Relaxed structures: P3121 GeO2(10-11) on Fm-3m TmN(100)

1 cell of GeO2(10-11) on 3 of TmN(100), with [1-210] along [001]; the film is strained by +1.2% and −3.1% in the plane and +0.7% along its normal. The learned potential PET-MAD placed the film on the substrate, for up to three pairs of terminations. DFT then relaxed up to 6 Å on each side of the interface, with the rest of the substrate held and the rest of the film rigid, and the same atoms of each slab alone.

The interface (18 Ge, 30 N, 36 O and 30 Tm atoms), relaxed in r2SCAN+rVV10:
114
Lattice="3.3775 3.3775 0 -6.755 3.3775 0 0 0 56" pbc="T T F"
Tm -1.689 1.687 6.543
Tm -5.066 5.064 6.543
Tm -1.689 5.064 6.543
N -3.381 3.375 6.595
N -0.003 3.375 6.595
N 3.374 3.375 6.595
N -1.692 1.689 8.945
N 1.686 1.689 8.945
N -1.692 5.067 8.945
Tm -6.753 3.377 8.964
Tm -3.376 3.377 8.964
Tm 0.001 3.377 8.964
N 0 0 11.456
Tm -1.689 1.689 11.456
Tm 1.689 1.689 11.456
N -3.378 3.377 11.456
N 0 3.378 11.456
Tm -1.689 5.066 11.456
Tm 0 0 13.844
N -1.689 1.689 13.844
N 1.689 1.689 13.844
Tm -3.378 3.377 13.844
Tm 0 3.378 13.844
N -1.689 5.066 13.844
N 0 0 16.232
Tm -1.689 1.689 16.232
Tm 1.689 1.689 16.232
N -3.378 3.377 16.232
N 0 3.378 16.232
Tm -1.689 5.066 16.232
Tm 0 0 18.62
N -1.689 1.689 18.62
N 1.689 1.689 18.62
Tm -3.378 3.377 18.62
Tm 0 3.378 18.62
N -1.689 5.066 18.62
N 0 0 21.009
Tm -1.689 1.689 21.009
Tm 1.689 1.689 21.009
N -3.378 3.377 21.009
N 0 3.378 21.009
Tm -1.689 5.066 21.009
Tm 0 0 23.397
N -1.689 1.689 23.397
N 1.689 1.689 23.397
Tm -3.378 3.377 23.397
Tm 0 3.378 23.397
N -1.689 5.066 23.397
N 0.003 0.036 25.826
Tm -1.693 1.681 25.787
N -3.386 3.338 25.773
N 0.024 3.348 25.807
Tm -1.686 5.046 25.755
Tm -5.055 5.066 25.794
N -1.756 4.971 27.912
N -4.946 5.13 28.136
Tm -0.103 3.428 28.214
Tm -3.268 6.678 28.174
N -1.718 1.673 28.279
Tm -3.401 3.309 28.251
Ge -4.964 5.093 30.047
O 0.049 2.176 30.122
O -5.321 3.347 30.063
O -0.152 4.79 30.084
Ge -1.643 1.527 30.277
O -3.149 4.374 30.342
O 2.293 3.27 30.709
Ge -1.684 5.183 30.867
O -1.866 2.429 31.819
O -1.464 5.364 32.577
O -4.146 5.039 33.326
Ge -1.714 1.841 33.444
O -0.111 1.23 33.827
O 0.684 3.821 33.821
Ge -2.497 4.825 33.877
Ge 1.251 2.224 34.262
O -2.246 3.184 34.431
O -2.058 5.854 35.217
O 1.713 2.09 35.944
O -0.944 1.909 36.743
Ge -1.916 5.384 36.897
O -0.298 4.814 37.245
Ge 0.699 1.639 37.291
O -2.904 4.027 37.366
Ge -2.311 2.416 37.701
O -5.838 3.369 37.837
O 1.169 2.628 38.647
O -1.815 2.241 39.373
O -1.096 5.438 40.173
Ge 1.31 2.158 40.327
Ge -2.83 1.79 40.721
O -3.827 4.965 40.675
O 0.322 0.801 40.796
Ge -2.462 5.944 41.131
O 0.766 3.52 41.267
O -2.36 2.779 42.077
O -1.967 5.77 42.803
O 2.131 2.212 43.603
Ge -2.14 2.305 43.726
O -0.511 1.803 43.984
Ge -2.992 5.453 44.164
O 0.237 4.386 44.291
Ge 0.808 2.742 44.64
O -2.666 3.724 44.792
O -5.928 3.19 45.392
O 1.429 2.564 46.235
O -1.159 2.402 46.707
Ge -2.625 3.25 46.754
O -3.99 2.252 47.016
Ge -5.643 2.861 47.11
O -3.043 4.729 47.533
Ge 0.382 2.458 47.716
O 0.629 0.742 48.144
O 0.504 3.622 48.875

The strained slab of P3121 GeO2(10-11) alone (18 Ge and 36 O atoms), relaxed in r2SCAN+rVV10:
54
Lattice="3.3775 3.3775 0 -6.755 3.3775 0 0 0 33.6" pbc="T T F"
O -0.523 1.554 7.062
O -0.106 5.008 7.676
Ge -1.757 1.413 8.122
O -2.893 4.709 8.266
Ge -1.373 5.468 8.709
O -5.358 3.74 8.855
Ge -4.39 5.139 9
O 1.54 3.229 9.152
O -1.752 2.431 9.646
O -1.068 5.141 10.424
O -3.909 5.071 11.023
Ge -1.552 1.789 11.224
O 0.101 1.219 11.563
Ge -2.198 4.723 11.645
O 0.906 3.84 11.893
Ge 1.431 2.206 12.07
O -2.099 3.108 12.266
O -1.827 5.751 12.996
O 1.944 1.987 13.722
O -0.714 1.806 14.522
Ge -1.686 5.281 14.676
O -0.068 4.711 15.024
Ge 0.929 1.536 15.07
O -2.674 3.924 15.145
Ge -2.08 2.312 15.48
O -5.608 3.265 15.616
O 1.399 2.524 16.426
O -1.585 2.138 17.152
O -0.865 5.335 17.952
Ge 1.54 2.055 18.106
Ge -2.6 1.687 18.5
O -3.597 4.862 18.454
O 0.552 0.698 18.575
Ge -2.231 5.841 18.91
O 0.996 3.417 19.046
O -2.13 2.676 19.856
O -1.736 5.667 20.582
O -4.394 5.486 21.382
Ge -1.91 2.202 21.505
O -0.28 1.7 21.762
Ge -2.762 5.35 21.942
O 0.467 4.283 22.07
Ge 1.039 2.639 22.419
O -2.435 3.62 22.571
O -5.698 3.087 23.171
O 1.66 2.461 24.013
O -0.929 2.299 24.486
Ge -2.395 3.147 24.532
O -3.76 2.148 24.795
Ge -5.412 2.757 24.888
O -2.813 4.625 25.312
Ge 0.612 2.354 25.495
O -5.895 4.016 25.923
O 0.734 3.518 26.654
